Relaxed structures: NiAs on InP(110)

The contact is strained to fit the semiconductor's face, in one or more orientations, and the learned potential PET-MAD chose the terminations. DFT then relaxed each cell, with the semiconductor's middle held.

A periodic cell with two interfaces (As32In42Ni40P42), relaxed in r2SCAN:
156
Lattice="4.1745 5.9036 0 -8.349 5.9036 0 -0.0373 1.4656 42.5839" pbc="T T T"
In -4.174 5.904 1.044
In 0 5.904 1.044
P -6.262 7.379 1.044
P -2.087 7.379 1.044
P 2.087 7.379 1.044
In -4.175 11.807 1.044
In -2.087 2.952 3.131
P -4.174 4.428 3.131
P 0 4.428 3.131
In -6.262 8.855 3.131
In -2.087 8.855 3.131
P -4.175 10.331 3.131
In -4.175 5.904 5.218
In 0 5.904 5.218
P -6.262 7.379 5.218
P -2.087 7.379 5.218
P 2.087 7.379 5.218
In -4.175 11.807 5.218
P -4.173 4.411 7.231
P -0.035 4.389 7.33
In -6.253 8.884 7.332
In -2.079 8.869 7.257
P -4.149 10.369 7.339
In -2.117 2.894 7.359
In -4.202 6.011 9.19
P -2.052 7.328 9.276
P 2.022 7.244 9.428
In -4.109 11.911 9.4
In -0.051 5.721 9.522
P -6.221 7.526 9.517
P -4.121 4.306 11.026
In -2.139 8.982 11.175
P -4.098 10.568 11.55
In -2.211 2.67 11.607
P -0.086 4.2 11.668
In -6.086 8.935 11.766
In -3.928 5.654 13.067
P -2.269 7.642 13.29
In -0.859 5.101 13.976
In -3.256 11.043 13.988
P -5.335 8.039 14.149
P 1.143 8.133 14.118
Ni -0.878 7.511 14.985
Ni -3.285 8.583 15.032
Ni -3.213 4.217 15.162
Ni -5.237 6.003 15.169
Ni 1.24 6.195 15.308
Ni -1.218 2.668 15.355
Ni -7.161 7.593 15.367
Ni -5.395 9.979 15.364
As 0.763 3.877 16.041
As 3.413 6.371 15.994
As -1.236 9.671 16.031
As -3.02 6.429 16.142
As -0.083 6.714 17.18
As -4.098 9.417 17.202
As -2.18 3.655 17.254
As -6.203 6.578 17.259
Ni 2.098 7.296 18.078
Ni -6.27 8.829 18.095
Ni -0.038 4.421 18.236
Ni -2.083 10.263 18.235
Ni -4.154 11.706 18.196
Ni -2.105 5.854 18.27
Ni -4.168 7.285 18.297
Ni -0.024 8.824 18.321
As -0.006 2.152 19.162
As 2.087 5.119 19.167
As -2.104 8.062 19.244
As -4.193 5.107 19.252
As 1.117 7.998 20.249
As -1.043 5.104 20.301
As -5.282 8.104 20.253
As -3.142 11.02 20.287
Ni -1.043 2.876 21.279
Ni -3.145 4.37 21.289
Ni 1.067 5.838 21.297
Ni -5.244 5.857 21.309
Ni -7.313 7.323 21.275
Ni -1.043 7.317 21.279
Ni -3.147 8.814 21.308
Ni -5.217 10.279 21.268
As 1.054 3.617 22.281
As 3.192 6.539 22.324
As -3.21 6.639 22.316
As -1.034 9.52 22.283
As -2.097 3.617 23.326
As -0.001 6.592 23.335
As -6.285 6.606 23.404
As -4.205 9.548 23.404
Ni -2.086 5.815 24.249
Ni -0.019 4.378 24.304
Ni 2.062 7.349 24.288
Ni -2.075 10.232 24.331
Ni -6.31 8.845 24.377
Ni 0.007 8.787 24.358
Ni -4.194 7.361 24.482
Ni -4.173 11.737 24.483
As -0.095 2.184 25.329
As -4.118 5.106 25.31
As 2.001 5.231 25.404
As -2.011 7.936 25.371
As -0.958 4.97 26.427
As -2.86 10.811 26.54
As 0.828 8.207 26.563
As -5.498 8.306 26.558
Ni -5.089 6.105 27.206
Ni -7.481 7.102 27.227
Ni -3.299 8.519 27.208
Ni -5.022 10.621 27.273
Ni -1.142 2.742 27.409
Ni -3.163 4.537 27.417
Ni 1.201 6.042 27.589
Ni -1.212 7.11 27.557
P -3.268 6.577 28.425
P 3.227 6.655 28.46
In 1.223 3.632 28.606
In -1.182 9.569 28.596
P -0.187 6.161 29.292
In -1.85 4.18 29.513
In -4.015 7.46 30.816
P -6.365 8.627 30.915
In -0.139 1.195 30.975
P -2.024 9.086 31.04
In -0.065 7.5 31.408
P -2.05 2.829 31.553
In 2.015 4.24 33.062
P -4.155 6.046 33.065
In -2.043 10.431 33.187
P -4.261 11.667 33.153
P 0.013 5.847 33.308
In -2.138 4.53 33.393
In -0.058 1.41 35.225
P -2.09 8.885 35.245
In -4.193 7.4 35.252
In -0.021 7.386 35.327
P -6.324 8.809 35.254
P -2.114 2.928 35.351
In -2.124 4.417 37.366
In 2.05 4.417 37.366
P -4.212 5.893 37.366
P -0.037 5.893 37.366
In -2.124 10.321 37.366
P -4.212 11.797 37.366
In -0.037 1.466 39.453
P -2.125 2.942 39.453
In -4.212 7.369 39.453
In -0.037 7.369 39.453
P -6.299 8.845 39.453
P -2.124 8.845 39.453
In -2.124 4.417 41.54
In 2.05 4.417 41.54
P -4.212 5.893 41.54
P -0.037 5.893 41.54
In -2.124 10.321 41.54
P -4.212 11.797 41.54
